Relaxed crystal structures

NaSrHfNbO6 (F-43m), relaxed in r2SCAN:
{"group": "F-43m", "cell": {"a": 8.077}, "sites": [["Na", "4a", 0, 0, 0], ["Sr", "4b", 0.5, 0.5, 0.5], ["Hf", "4c", 0.25, 0.25, 0.25], ["Nb", "4d", 0.75, 0.75, 0.75], ["O", "24g", 0.5051, 0.25, 0.25]]}

BaSrFeNbO6 (F-43m), relaxed in r2SCAN:
{"group": "F-43m", "cell": {"a": 8.038}, "sites": [["Ba", "4a", 0, 0, 0], ["Sr", "4b", 0.5, 0.5, 0.5], ["Fe", "4c", 0.25, 0.25, 0.25], ["Nb", "4d", 0.75, 0.75, 0.75], ["O", "24g", 0.5025, 0.25, 0.25]]}

BaSrYRuO6 (F-43m), relaxed in r2SCAN:
{"group": "F-43m", "cell": {"a": 8.292}, "sites": [["Ba", "4a", 0, 0, 0], ["Sr", "4b", 0.5, 0.5, 0.5], ["Y", "4c", 0.25, 0.25, 0.25], ["Ru", "4d", 0.75, 0.75, 0.75], ["O", "24g", 0.5154, 0.25, 0.25]]}

BaSrScOsO6 (F-43m), relaxed in r2SCAN:
{"group": "F-43m", "cell": {"a": 8.086}, "sites": [["Ba", "4a", 0, 0, 0], ["Sr", "4b", 0.5, 0.5, 0.5], ["Sc", "4c", 0.25, 0.25, 0.25], ["Os", "4d", 0.75, 0.75, 0.75], ["O", "24g", 0.5076, 0.25, 0.25]]}

BaSrMgIrO6 (F-43m), relaxed in r2SCAN:
{"group": "F-43m", "cell": {"a": 7.991}, "sites": [["Ba", "4a", 0, 0, 0], ["Sr", "4b", 0.5, 0.5, 0.5], ["Mg", "4c", 0.25, 0.25, 0.25], ["Ir", "4d", 0.75, 0.75, 0.75], ["O", "24g", 0.5086, 0.25, 0.25]]}

KSrTiOsO6 (F-43m), relaxed in r2SCAN:
{"group": "F-43m", "cell": {"a": 7.819}, "sites": [["K", "4a", 0, 0, 0], ["Sr", "4b", 0.5, 0.5, 0.5], ["Ti", "4c", 0.25, 0.25, 0.25], ["Os", "4d", 0.75, 0.75, 0.75], ["O", "24g", 0.5007, 0.25, 0.25]]}

KSrTiRuO6 (F-43m), relaxed in r2SCAN:
{"group": "F-43m", "cell": {"a": 7.799}, "sites": [["K", "4a", 0, 0, 0], ["Sr", "4b", 0.5, 0.5, 0.5], ["Ti", "4c", 0.25, 0.25, 0.25], ["Ru", "4d", 0.75, 0.75, 0.75], ["O", "24g", 0.5007, 0.25, 0.25]]}

BaSrCuNbO6 (F-43m), relaxed in r2SCAN:
{"group": "F-43m", "cell": {"a": 7.97}, "sites": [["Ba", "4a", 0, 0, 0], ["Sr", "4b", 0.5, 0.5, 0.5], ["Cu", "4c", 0.25, 0.25, 0.25], ["Nb", "4d", 0.75, 0.75, 0.75], ["O", "24g", 0.5012, 0.25, 0.25]]}

SrLaCuTiO6 (F-43m), relaxed in r2SCAN:
{"group": "F-43m", "cell": {"a": 7.76}, "sites": [["La", "4a", 0, 0, 0], ["Sr", "4b", 0.5, 0.5, 0.5], ["Cu", "4c", 0.25, 0.25, 0.25], ["Ti", "4d", 0.75, 0.75, 0.75], ["O", "24g", 0.5011, 0.25, 0.25]]}

KSrCuMoO6 (F-43m), relaxed in r2SCAN:
{"group": "F-43m", "cell": {"a": 7.786}, "sites": [["K", "4a", 0, 0, 0], ["Sr", "4b", 0.5, 0.5, 0.5], ["Cu", "4c", 0.25, 0.25, 0.25], ["Mo", "4d", 0.75, 0.75, 0.75], ["O", "24g", 0.5047, 0.25, 0.25]]}

KSrCuWO6 (F-43m), relaxed in r2SCAN:
{"group": "F-43m", "cell": {"a": 7.799}, "sites": [["K", "4a", 0, 0, 0], ["Sr", "4b", 0.5, 0.5, 0.5], ["Cu", "4c", 0.25, 0.25, 0.25], ["W", "4d", 0.75, 0.75, 0.75], ["O", "24g", 0.5047, 0.25, 0.25]]}

RbSrTiRuO6 (F-43m), relaxed in r2SCAN:
{"group": "F-43m", "cell": {"a": 7.856}, "sites": [["Rb", "4a", 0, 0, 0], ["Sr", "4b", 0.5, 0.5, 0.5], ["Ti", "4c", 0.25, 0.25, 0.25], ["Ru", "4d", 0.75, 0.75, 0.75], ["O", "24g", 0.5009, 0.25, 0.25]]}

BaSrTiTcO6 (F-43m), relaxed in r2SCAN:
{"group": "F-43m", "cell": {"a": 7.953}, "sites": [["Ba", "4a", 0, 0, 0], ["Sr", "4b", 0.5, 0.5, 0.5], ["Ti", "4c", 0.25, 0.25, 0.25], ["Tc", "4d", 0.75, 0.75, 0.75], ["O", "24g", 0.4976, 0.25, 0.25]]}

KSrNbTcO6 (F-43m), relaxed in r2SCAN:
{"group": "F-43m", "cell": {"a": 7.955}, "sites": [["K", "4a", 0, 0, 0], ["Sr", "4b", 0.5, 0.5, 0.5], ["Nb", "4c", 0.25, 0.25, 0.25], ["Tc", "4d", 0.75, 0.75, 0.75], ["O", "24g", 0.4993, 0.25, 0.25]]}

KSrNbTcO6 (F-43m), relaxed in HSE06:
{"group": "F-43m", "cell": {"a": 7.931}, "sites": [["K", "4a", 0, 0, 0], ["Sr", "4b", 0.5, 0.5, 0.5], ["Nb", "4c", 0.25, 0.25, 0.25], ["Tc", "4d", 0.75, 0.75, 0.75], ["O", "24g", 0.4988, 0.25, 0.25]]}

KSrNbTcO6 (P4/nmm), relaxed in r2SCAN:
{"group": "P4/nmm", "origin": 2, "cell": {"a": 5.624, "c": 7.969}, "sites": [["K", "2a", 0.75, 0.25, 0], ["Sr", "2b", 0.75, 0.25, 0.5], ["Nb", "2c", 0.25, 0.25, 0.2426], ["Tc", "2c", 0.25, 0.25, 0.7484], ["O", "2c", 0.25, 0.25, 0.0019], ["O", "2c", 0.25, 0.25, 0.5004], ["O", "8j", 0.4991, 0.4991, 0.2608]]}

KSrNbTcO6 (P4mm), relaxed in r2SCAN:
{"group": "P4mm", "cell": {"a": 3.979, "c": 7.959}, "sites": [["K", "1a", 0, 0, 0], ["Sr", "1a", 0, 0, 0.5268], ["Nb", "1b", 0.5, 0.5, 0.2562], ["Tc", "1b", 0.5, 0.5, 0.7615], ["O", "1b", 0.5, 0.5, 0.0169], ["O", "1b", 0.5, 0.5, 0.5096], ["O", "2c", 0.5, 0, 0.2723], ["O", "2c", 0.5, 0, 0.7516]]}
